Relaxed structures from a DFT study of these cases:
- (dimethylamino)trimethylsilane adsorbed on bare Ru(10-10)
- the reaction SiMe3(NMe2) → C5H14NSi* + H* (by C-H scission; SiMe3(NMe2) = (dimethylamino)trimethylsilane) on bare Ru(10-10)
- the reaction SiMe3(NMe2) → SiMe3* + NMe2* (SiMe3(NMe2) = (dimethylamino)trimethylsilane) on bare Ru(10-10)

They can include metastable forms and reference structures, such as a clean host or a free molecule. Learned potentials proposed many of the starting structures, and made any amorphous part.

A slab (C5H15NRu64Si, net moment 0.3 μB), relaxed in r2SCAN+rVV10 with the first 32 atoms held:
86
Lattice="10.788 0 0 -5.394 8.5036 0 0 0 27.5" pbc="T T F"
Ru 0 1.063 6
Ru 2.697 1.063 6
Ru 5.394 1.063 6
Ru 8.091 1.063 6
Ru -2.697 5.315 6
Ru 0 5.315 6
Ru 2.697 5.315 6
Ru 5.394 5.315 6
Ru -1.348 3.189 6.779
Ru 1.348 3.189 6.779
Ru 4.045 3.189 6.779
Ru 6.743 3.189 6.779
Ru -4.045 7.441 6.779
Ru -1.348 7.441 6.779
Ru 1.348 7.441 6.779
Ru 4.045 7.441 6.779
Ru 1.348 1.063 8.336
Ru 4.045 1.063 8.336
Ru 6.743 1.063 8.336
Ru 9.44 1.063 8.336
Ru -1.348 5.315 8.336
Ru 1.348 5.315 8.336
Ru 4.045 5.315 8.336
Ru 6.743 5.315 8.336
Ru 0 3.189 9.114
Ru 2.697 3.189 9.114
Ru 5.394 3.189 9.114
Ru 8.091 3.189 9.114
Ru -2.697 7.441 9.114
Ru 0 7.441 9.114
Ru 2.697 7.441 9.114
Ru 5.394 7.441 9.114
Ru 0.003 1.057 10.702
Ru 2.7 1.059 10.703
Ru 5.393 1.057 10.704
Ru 8.091 1.063 10.701
Ru -2.694 5.321 10.703
Ru -0.003 5.32 10.705
Ru 2.698 5.316 10.698
Ru 5.396 5.316 10.7
Ru -1.349 3.188 11.457
Ru 1.349 3.19 11.456
Ru 4.047 3.189 11.456
Ru 6.744 3.188 11.46
Ru -4.033 7.439 11.482
Ru -1.354 7.442 11.496
Ru 1.352 7.441 11.48
Ru 4.042 7.44 11.486
Ru 1.347 1.068 12.999
Ru 4.041 1.066 13.008
Ru 6.745 1.068 13.01
Ru 9.439 1.074 13.01
Ru -1.357 5.314 13.003
Ru 1.356 5.306 13.001
Ru 4.044 5.303 13.007
Ru 6.747 5.31 13.003
Ru 0.005 3.191 13.685
Ru 2.697 3.193 13.688
Ru 5.394 3.186 13.691
Ru 8.088 3.188 13.692
Ru 0.019 7.433 13.717
Ru 2.708 7.445 13.687
Ru 5.373 7.433 13.687
Ru -2.717 7.445 13.774
H 0.237 6.42 15.59
H 1.724 1.163 15.833
H 5.675 7.813 15.819
H -0.111 8.208 15.832
H -2.316 4.613 15.873
N -3.006 7.67 16.046
H 6.307 6.138 16.056
H 3.434 1.01 16.226
C -4.365 7.18 16.35
C -0.092 7.207 16.308
C 2.445 0.599 16.432
C -2.13 4.933 16.905
Si -1.762 6.75 16.993
H 0.702 7.253 17.057
H -1.268 4.368 17.271
H -4.61 7.295 17.416
H 2.202 0.722 17.494
H 7.793 4.66 17.514
C -1.849 7.289 18.785
H -1.483 8.306 18.937
H -2.857 7.223 19.199
H -1.214 6.621 19.373

A slab (C5H15NRu64Si, net moment 0.3 μB), relaxed in r2SCAN+rVV10 with the first 32 atoms held:
86
Lattice="10.788 0 0 -5.394 8.5036 0 0 0 27.5" pbc="T T F"
Ru 0 1.063 6
Ru 2.697 1.063 6
Ru 5.394 1.063 6
Ru 8.091 1.063 6
Ru -2.697 5.315 6
Ru 0 5.315 6
Ru 2.697 5.315 6
Ru 5.394 5.315 6
Ru -1.348 3.189 6.779
Ru 1.348 3.189 6.779
Ru 4.045 3.189 6.779
Ru 6.743 3.189 6.779
Ru -4.045 7.441 6.779
Ru -1.348 7.441 6.779
Ru 1.348 7.441 6.779
Ru 4.045 7.441 6.779
Ru 1.348 1.063 8.336
Ru 4.045 1.063 8.336
Ru 6.743 1.063 8.336
Ru 9.44 1.063 8.336
Ru -1.348 5.315 8.336
Ru 1.348 5.315 8.336
Ru 4.045 5.315 8.336
Ru 6.743 5.315 8.336
Ru 0 3.189 9.114
Ru 2.697 3.189 9.114
Ru 5.394 3.189 9.114
Ru 8.091 3.189 9.114
Ru -2.697 7.441 9.114
Ru 0 7.441 9.114
Ru 2.697 7.441 9.114
Ru 5.394 7.441 9.114
Ru -0.003 1.057 10.703
Ru 2.694 1.061 10.701
Ru 5.393 1.062 10.698
Ru 8.094 1.058 10.704
Ru -2.7 5.32 10.702
Ru -0.001 5.315 10.701
Ru 2.698 5.321 10.704
Ru 5.391 5.319 10.703
Ru -1.348 3.19 11.458
Ru 1.347 3.19 11.46
Ru 4.044 3.189 11.456
Ru 6.742 3.187 11.456
Ru -4.058 7.442 11.481
Ru -1.346 7.441 11.486
Ru 1.345 7.44 11.479
Ru 4.05 7.44 11.496
Ru 1.344 1.068 13.003
Ru 4.047 1.075 13.007
Ru 6.736 1.072 13.001
Ru 9.448 1.063 13.004
Ru -1.349 5.303 13.01
Ru 1.346 5.309 13.009
Ru 4.05 5.312 13.007
Ru 6.744 5.31 12.999
Ru 0.005 3.191 13.692
Ru 2.697 3.191 13.69
Ru 5.394 3.186 13.688
Ru 8.086 3.186 13.686
Ru -2.676 7.448 13.686
Ru -0.011 7.436 13.687
Ru 2.678 7.447 13.717
Ru 5.413 7.437 13.773
H 2.45 8.434 15.589
H 6.382 5.23 15.825
H 2.803 6.649 15.845
H -2.978 7.096 15.818
H -0.535 1.788 15.869
N 5.702 7.221 16.045
H 1.77 0.261 16.056
H 4.673 5.367 16.227
C -3.731 7.722 16.35
C 2.782 7.652 16.313
C 5.66 5.786 16.429
C -0.619 1.446 16.908
Si 4.449 8.126 16.995
H 1.987 7.614 17.062
H 0.288 1.736 17.444
H 9.327 1.981 17.358
H -3.484 7.608 17.416
H 5.909 5.663 17.49
C 4.55 7.586 18.787
H 4.214 6.559 18.937
H 5.556 7.681 19.202
H 3.897 8.235 19.377

A slab (C5H15NRu64Si, net moment 0.3 μB), relaxed in r2SCAN+rVV10 with the first 32 atoms held:
86
Lattice="10.788 0 0 -5.394 8.5036 0 0 0 27.5" pbc="T T F"
Ru 0 1.063 6
Ru 2.697 1.063 6
Ru 5.394 1.063 6
Ru 8.091 1.063 6
Ru -2.697 5.315 6
Ru 0 5.315 6
Ru 2.697 5.315 6
Ru 5.394 5.315 6
Ru -1.348 3.189 6.779
Ru 1.348 3.189 6.779
Ru 4.045 3.189 6.779
Ru 6.743 3.189 6.779
Ru -4.045 7.441 6.779
Ru -1.348 7.441 6.779
Ru 1.348 7.441 6.779
Ru 4.045 7.441 6.779
Ru 1.348 1.063 8.336
Ru 4.045 1.063 8.336
Ru 6.743 1.063 8.336
Ru 9.44 1.063 8.336
Ru -1.348 5.315 8.336
Ru 1.348 5.315 8.336
Ru 4.045 5.315 8.336
Ru 6.743 5.315 8.336
Ru 0 3.189 9.114
Ru 2.697 3.189 9.114
Ru 5.394 3.189 9.114
Ru 8.091 3.189 9.114
Ru -2.697 7.441 9.114
Ru 0 7.441 9.114
Ru 2.697 7.441 9.114
Ru 5.394 7.441 9.114
Ru -0.003 1.057 10.702
Ru 2.695 1.062 10.701
Ru 5.394 1.062 10.698
Ru 8.094 1.058 10.704
Ru -2.699 5.32 10.702
Ru 0 5.315 10.7
Ru 2.698 5.321 10.704
Ru 5.391 5.319 10.703
Ru -1.346 3.19 11.458
Ru 1.346 3.19 11.46
Ru 4.045 3.189 11.456
Ru 6.742 3.187 11.456
Ru -4.057 7.442 11.481
Ru -1.346 7.441 11.486
Ru 1.345 7.44 11.48
Ru 4.051 7.439 11.496
Ru 1.344 1.067 13.002
Ru 4.047 1.075 13.008
Ru 6.736 1.072 13.001
Ru 9.448 1.063 13.004
Ru -1.348 5.303 13.01
Ru 1.347 5.309 13.008
Ru 4.05 5.311 13.008
Ru 6.744 5.311 13
Ru 0.006 3.19 13.692
Ru 2.698 3.19 13.69
Ru 5.394 3.186 13.687
Ru 8.085 3.187 13.685
Ru -2.676 7.448 13.686
Ru -0.011 7.438 13.688
Ru 2.678 7.445 13.719
Ru 5.413 7.438 13.772
H 2.436 8.465 15.598
H 6.363 5.241 15.834
H 2.804 6.68 15.827
H -2.984 7.1 15.82
H -0.609 1.82 15.855
H 1.772 0.27 16.048
N 5.696 7.238 16.045
H 4.655 5.392 16.236
C -3.734 7.733 16.348
C 2.778 7.677 16.31
C 5.645 5.805 16.436
C -0.63 1.472 16.895
Si 4.445 8.152 16.99
H 1.987 7.618 17.062
H 0.305 1.765 17.378
H 9.342 2.001 17.397
H -3.489 7.624 17.415
H 5.893 5.685 17.497
C 4.547 7.622 18.785
H 4.211 6.596 18.941
H 5.553 7.72 19.2
H 3.893 8.274 19.371

A slab (C5H15NRu64Si, net moment 0.4 μB), relaxed in r2SCAN+rVV10 with the first 32 atoms held:
86
Lattice="10.788 0 0 -5.394 8.5036 0 0 0 27.5" pbc="T T F"
Ru 0 1.063 6
Ru 2.697 1.063 6
Ru 5.394 1.063 6
Ru 8.091 1.063 6
Ru -2.697 5.315 6
Ru 0 5.315 6
Ru 2.697 5.315 6
Ru 5.394 5.315 6
Ru -1.348 3.189 6.779
Ru 1.348 3.189 6.779
Ru 4.045 3.189 6.779
Ru 6.743 3.189 6.779
Ru -4.045 7.441 6.779
Ru -1.348 7.441 6.779
Ru 1.348 7.441 6.779
Ru 4.045 7.441 6.779
Ru 1.348 1.063 8.336
Ru 4.045 1.063 8.336
Ru 6.743 1.063 8.336
Ru 9.44 1.063 8.336
Ru -1.348 5.315 8.336
Ru 1.348 5.315 8.336
Ru 4.045 5.315 8.336
Ru 6.743 5.315 8.336
Ru 0 3.189 9.114
Ru 2.697 3.189 9.114
Ru 5.394 3.189 9.114
Ru 8.091 3.189 9.114
Ru -2.697 7.441 9.114
Ru 0 7.441 9.114
Ru 2.697 7.441 9.114
Ru 5.394 7.441 9.114
Ru 0 1.063 10.704
Ru 2.697 1.064 10.703
Ru 5.394 1.062 10.704
Ru 8.092 1.063 10.703
Ru -2.698 5.315 10.698
Ru 0.001 5.315 10.699
Ru 2.698 5.315 10.702
Ru 5.392 5.315 10.701
Ru -1.346 3.189 11.472
Ru 1.35 3.188 11.474
Ru 4.046 3.189 11.485
Ru 6.739 3.187 11.468
Ru -4.048 7.443 11.468
Ru -1.347 7.442 11.471
Ru 1.35 7.442 11.473
Ru 4.045 7.441 11.485
Ru 1.35 1.065 13.013
Ru 4.046 1.068 13.014
Ru 6.745 1.061 13.012
Ru 9.439 1.058 13.015
Ru -1.349 5.315 13.01
Ru 1.334 5.316 12.993
Ru 4.05 5.316 12.994
Ru 6.756 5.315 12.991
Ru -0.021 3.182 13.687
Ru 2.688 3.204 13.719
Ru 5.415 3.2 13.703
Ru 8.103 3.185 13.685
Ru -2.685 7.446 13.686
Ru -0.02 7.448 13.687
Ru 2.687 7.426 13.72
Ru 5.414 7.429 13.704
H 3.397 3.381 15.686
H 5.83 3.905 15.689
H 5.818 6.7 15.687
H 3.369 7.213 15.7
H 1.681 3.964 15.911
H 1.653 6.668 15.989
C 2.63 3.739 16.418
C 2.626 6.864 16.459
C 5.743 4.094 16.805
C 5.735 6.511 16.803
H 2.455 2.903 17.099
N 5.028 5.3 17.099
H 5.263 3.219 17.243
H 6.779 4.146 17.156
Si 3.286 5.292 17.247
H -4.016 6.465 17.152
H 5.25 7.383 17.241
H 2.499 7.696 17.155
C 2.777 5.263 19.043
H 1.687 5.256 19.14
H 3.163 4.374 19.546
H 3.156 6.139 19.573

A slab (C5H15NRu64Si, net moment 0.1 μB), relaxed in r2SCAN+rVV10 with the first 32 atoms held:
86
Lattice="10.788 0 0 -5.394 8.5036 0 0 0 27.5" pbc="T T F"
Ru 0 1.063 6
Ru 2.697 1.063 6
Ru 5.394 1.063 6
Ru 8.091 1.063 6
Ru -2.697 5.315 6
Ru 0 5.315 6
Ru 2.697 5.315 6
Ru 5.394 5.315 6
Ru -1.348 3.189 6.779
Ru 1.348 3.189 6.779
Ru 4.045 3.189 6.779
Ru 6.743 3.189 6.779
Ru -4.045 7.441 6.779
Ru -1.348 7.441 6.779
Ru 1.348 7.441 6.779
Ru 4.045 7.441 6.779
Ru 1.348 1.063 8.336
Ru 4.045 1.063 8.336
Ru 6.743 1.063 8.336
Ru 9.44 1.063 8.336
Ru -1.348 5.315 8.336
Ru 1.348 5.315 8.336
Ru 4.045 5.315 8.336
Ru 6.743 5.315 8.336
Ru 0 3.189 9.114
Ru 2.697 3.189 9.114
Ru 5.394 3.189 9.114
Ru 8.091 3.189 9.114
Ru -2.697 7.441 9.114
Ru 0 7.441 9.114
Ru 2.697 7.441 9.114
Ru 5.394 7.441 9.114
Ru 0.003 1.067 10.697
Ru 2.697 1.077 10.697
Ru 5.392 1.075 10.705
Ru 8.091 1.063 10.701
Ru -2.697 5.31 10.701
Ru -0.004 5.313 10.703
Ru 2.693 5.305 10.71
Ru 5.386 5.306 10.7
Ru 1.341 3.196 11.444
Ru -1.351 7.45 11.449
Ru -1.355 3.188 11.48
Ru 4.038 3.19 11.475
Ru 6.742 3.19 11.472
Ru -4.046 7.443 11.461
Ru 1.345 7.429 11.48
Ru 4.045 7.438 11.458
Ru 1.363 1.075 13.002
Ru 4.057 1.075 12.99
Ru 6.752 1.067 12.994
Ru 9.443 1.066 13.003
Ru -1.362 5.324 12.992
Ru 1.358 5.29 13.038
Ru 4.063 5.304 13.009
Ru 6.745 5.309 13.007
Ru -0.018 3.138 13.739
Ru 8.105 3.185 13.698
Ru -2.721 7.436 13.668
Ru 5.398 7.444 13.676
Ru -0.012 7.464 13.679
Ru 2.726 7.468 13.684
Ru 2.693 3.175 13.84
Ru 5.417 3.196 13.767
H 1.148 5.506 14.913
C 1.367 4.368 15.092
H 0.344 4 15.472
H -0.562 8.468 15.704
Si 3.781 2.289 15.85
N 5.459 3.069 15.931
H 6.62 1.302 16.036
H 1.949 4.45 16.007
H 4.638 5.005 16.156
H -2.278 8.424 16.167
C 4.058 0.465 16.308
H 7.523 2.805 16.281
H 6.396 4.928 16.273
C 6.572 2.291 16.488
C 5.469 4.413 16.539
H 4.347 0.363 17.361
H 1.938 2.435 17.511
C 2.949 2.85 17.467
H 6.469 2.196 17.578
H 2.875 3.928 17.616
H 5.394 4.333 17.631
H 3.512 2.441 18.312

A slab (C5H15NRu64Si, net moment 0.3 μB), relaxed in r2SCAN+rVV10 with the first 32 atoms held:
86
Lattice="10.788 0 0 -5.394 8.5036 0 0 0 27.5" pbc="T T F"
Ru 0 1.063 6
Ru 2.697 1.063 6
Ru 5.394 1.063 6
Ru 8.091 1.063 6
Ru -2.697 5.315 6
Ru 0 5.315 6
Ru 2.697 5.315 6
Ru 5.394 5.315 6
Ru -1.348 3.189 6.779
Ru 1.348 3.189 6.779
Ru 4.045 3.189 6.779
Ru 6.743 3.189 6.779
Ru -4.045 7.441 6.779
Ru -1.348 7.441 6.779
Ru 1.348 7.441 6.779
Ru 4.045 7.441 6.779
Ru 1.348 1.063 8.336
Ru 4.045 1.063 8.336
Ru 6.743 1.063 8.336
Ru 9.44 1.063 8.336
Ru -1.348 5.315 8.336
Ru 1.348 5.315 8.336
Ru 4.045 5.315 8.336
Ru 6.743 5.315 8.336
Ru 0 3.189 9.114
Ru 2.697 3.189 9.114
Ru 5.394 3.189 9.114
Ru 8.091 3.189 9.114
Ru -2.697 7.441 9.114
Ru 0 7.441 9.114
Ru 2.697 7.441 9.114
Ru 5.394 7.441 9.114
Ru -0.003 1.057 10.703
Ru 2.694 1.062 10.701
Ru 5.393 1.062 10.698
Ru 8.094 1.058 10.704
Ru -2.699 5.32 10.702
Ru 0 5.315 10.701
Ru 2.698 5.321 10.704
Ru 5.391 5.319 10.703
Ru -1.347 3.19 11.457
Ru 1.347 3.191 11.46
Ru 4.044 3.189 11.457
Ru 6.742 3.188 11.456
Ru -4.058 7.442 11.481
Ru -1.346 7.441 11.486
Ru 1.345 7.441 11.48
Ru 4.05 7.44 11.495
Ru 1.344 1.068 13.003
Ru 4.046 1.075 13.008
Ru 6.735 1.072 13
Ru 9.448 1.064 13.003
Ru -1.348 5.304 13.01
Ru 1.347 5.309 13.01
Ru 4.05 5.312 13.008
Ru 6.744 5.311 12.999
Ru 0.003 3.191 13.692
Ru 2.697 3.192 13.691
Ru 5.395 3.186 13.688
Ru 8.086 3.186 13.685
Ru -2.677 7.448 13.686
Ru -0.01 7.437 13.688
Ru 2.677 7.449 13.717
Ru 5.413 7.436 13.773
H 2.484 8.472 15.564
H 6.356 5.215 15.833
H -2.977 7.065 15.81
H -0.267 1.756 15.877
H 2.794 6.684 15.864
N 5.705 7.216 16.045
H 1.792 0.239 16.059
H 4.648 5.38 16.229
C -3.721 7.699 16.346
C 2.794 7.698 16.307
C 5.64 5.784 16.433
C -0.54 1.457 16.897
Si 4.468 8.146 16.989
H 1.995 7.697 17.053
H 9.365 2.037 17.179
H -3.472 7.577 17.411
H 5.884 5.661 17.495
H 0.276 1.732 17.569
C 4.55 7.61 18.782
H 4.178 6.596 18.936
H 5.559 7.67 19.196
H 3.921 8.284 19.371

A slab (C5H15NRu64Si, net moment 0.1 μB), relaxed in r2SCAN+rVV10 with the first 32 atoms held:
86
Lattice="10.788 0 0 -5.394 8.5036 0 0 0 27.5" pbc="T T F"
Ru 0 1.063 6
Ru 2.697 1.063 6
Ru 5.394 1.063 6
Ru 8.091 1.063 6
Ru -2.697 5.315 6
Ru 0 5.315 6
Ru 2.697 5.315 6
Ru 5.394 5.315 6
Ru -1.348 3.189 6.779
Ru 1.348 3.189 6.779
Ru 4.045 3.189 6.779
Ru 6.743 3.189 6.779
Ru -4.045 7.441 6.779
Ru -1.348 7.441 6.779
Ru 1.348 7.441 6.779
Ru 4.045 7.441 6.779
Ru 1.348 1.063 8.336
Ru 4.045 1.063 8.336
Ru 6.743 1.063 8.336
Ru 9.44 1.063 8.336
Ru -1.348 5.315 8.336
Ru 1.348 5.315 8.336
Ru 4.045 5.315 8.336
Ru 6.743 5.315 8.336
Ru 0 3.189 9.114
Ru 2.697 3.189 9.114
Ru 5.394 3.189 9.114
Ru 8.091 3.189 9.114
Ru -2.697 7.441 9.114
Ru 0 7.441 9.114
Ru 2.697 7.441 9.114
Ru 5.394 7.441 9.114
Ru 0.003 1.072 10.702
Ru 2.695 1.067 10.704
Ru 5.397 1.063 10.703
Ru 8.091 1.065 10.703
Ru -2.697 5.311 10.703
Ru 0.003 5.303 10.698
Ru 2.699 5.316 10.701
Ru 5.393 5.316 10.703
Ru 1.365 3.191 11.448
Ru 1.338 7.437 11.45
Ru -1.344 3.186 11.473
Ru 4.04 3.19 11.477
Ru 6.74 3.189 11.495
Ru -4.038 7.443 11.452
Ru -1.348 7.437 11.463
Ru 4.048 7.446 11.471
Ru 1.345 1.09 12.996
Ru 4.04 1.065 13.005
Ru 6.737 1.051 13.008
Ru 9.438 1.076 13.013
Ru -1.348 5.31 13.004
Ru 1.337 5.297 13
Ru 4.041 5.309 13.003
Ru 6.743 5.33 13.008
Ru 5.407 3.183 13.695
Ru 8.076 3.196 13.696
Ru -2.686 7.446 13.683
Ru -0.003 7.44 13.681
Ru 2.699 7.426 13.702
Ru 5.382 7.426 13.699
Ru -0.01 3.197 13.765
Ru 2.704 3.185 13.773
H 4.038 8.294 14.641
H 2.096 0.358 15.768
C -0.254 3.116 15.85
H 3.587 5.288 15.929
N 2.751 3.343 15.999
H -1.075 2.438 16.126
H 4.868 3.273 16.054
H 1.829 5.253 16.101
H 4.066 1.686 16.185
H -0.525 4.124 16.188
C 2.756 4.769 16.414
C 4.005 2.73 16.483
H 0.593 0.157 16.661
C 1.555 0.678 16.667
Si 1.272 2.521 16.706
H 2.116 0.348 17.545
H 2.869 4.848 17.502
H 4.091 2.814 17.576
C 1.204 3.005 18.522
H 0.93 4.05 18.672
H 0.429 2.395 18.997
H 2.137 2.811 19.057

A slab (C5H15NRu64Si, net moment 0.4 μB), relaxed in r2SCAN+rVV10 with the first 32 atoms held:
86
Lattice="10.788 0 0 -5.394 8.5036 0 0 0 27.5" pbc="T T F"
Ru 0 1.063 6
Ru 2.697 1.063 6
Ru 5.394 1.063 6
Ru 8.091 1.063 6
Ru -2.697 5.315 6
Ru 0 5.315 6
Ru 2.697 5.315 6
Ru 5.394 5.315 6
Ru -1.348 3.189 6.779
Ru 1.348 3.189 6.779
Ru 4.045 3.189 6.779
Ru 6.743 3.189 6.779
Ru -4.045 7.441 6.779
Ru -1.348 7.441 6.779
Ru 1.348 7.441 6.779
Ru 4.045 7.441 6.779
Ru 1.348 1.063 8.336
Ru 4.045 1.063 8.336
Ru 6.743 1.063 8.336
Ru 9.44 1.063 8.336
Ru -1.348 5.315 8.336
Ru 1.348 5.315 8.336
Ru 4.045 5.315 8.336
Ru 6.743 5.315 8.336
Ru 0 3.189 9.114
Ru 2.697 3.189 9.114
Ru 5.394 3.189 9.114
Ru 8.091 3.189 9.114
Ru -2.697 7.441 9.114
Ru 0 7.441 9.114
Ru 2.697 7.441 9.114
Ru 5.394 7.441 9.114
Ru -0.001 1.059 10.703
Ru 2.694 1.066 10.697
Ru 5.39 1.06 10.705
Ru 8.098 1.067 10.706
Ru -2.702 5.321 10.702
Ru 0 5.311 10.702
Ru 2.693 5.306 10.692
Ru 5.397 5.317 10.709
Ru -1.348 3.191 11.476
Ru 1.347 3.177 11.46
Ru 4.038 3.183 11.454
Ru 6.744 3.19 11.476
Ru -1.36 7.447 11.473
Ru 1.352 7.436 11.472
Ru 4.043 7.437 11.463
Ru -4.039 7.46 11.51
Ru 1.351 1.106 13.049
Ru 4.059 1.079 12.991
Ru 6.754 1.065 13.007
Ru 9.422 1.06 13.001
Ru -1.35 5.326 13.008
Ru 1.353 5.29 13.001
Ru 4.022 5.292 12.969
Ru 6.759 5.315 13.003
Ru -0.042 3.211 13.704
Ru 5.418 3.184 13.681
Ru 8.102 3.197 13.692
Ru 0.027 7.432 13.669
Ru 2.67 7.439 13.665
Ru 5.364 7.393 13.73
Ru 2.738 3.196 13.845
Ru -2.663 7.457 13.753
Si 1.073 0.189 15.469
H 4.772 6.473 15.455
H 4.963 2.617 15.726
N 3.072 3.582 15.708
H -1.913 7.471 15.657
H 1.291 4.623 16.105
C 5.297 7.225 16.101
C -2.615 8.177 16.187
C 4.385 3.39 16.281
H 4.961 4.326 16.319
H 3.37 0.572 16.366
H -0.611 1.739 16.374
H 1.001 2.468 16.501
C 2.299 4.513 16.505
H 2.772 5.509 16.493
C 0.44 1.545 16.61
H 5.941 6.605 16.728
H 4.508 7.694 16.689
H -2.804 7.655 17.13
H 4.314 3.004 17.31
H 2.246 4.176 17.55
H 0.505 1.22 17.655
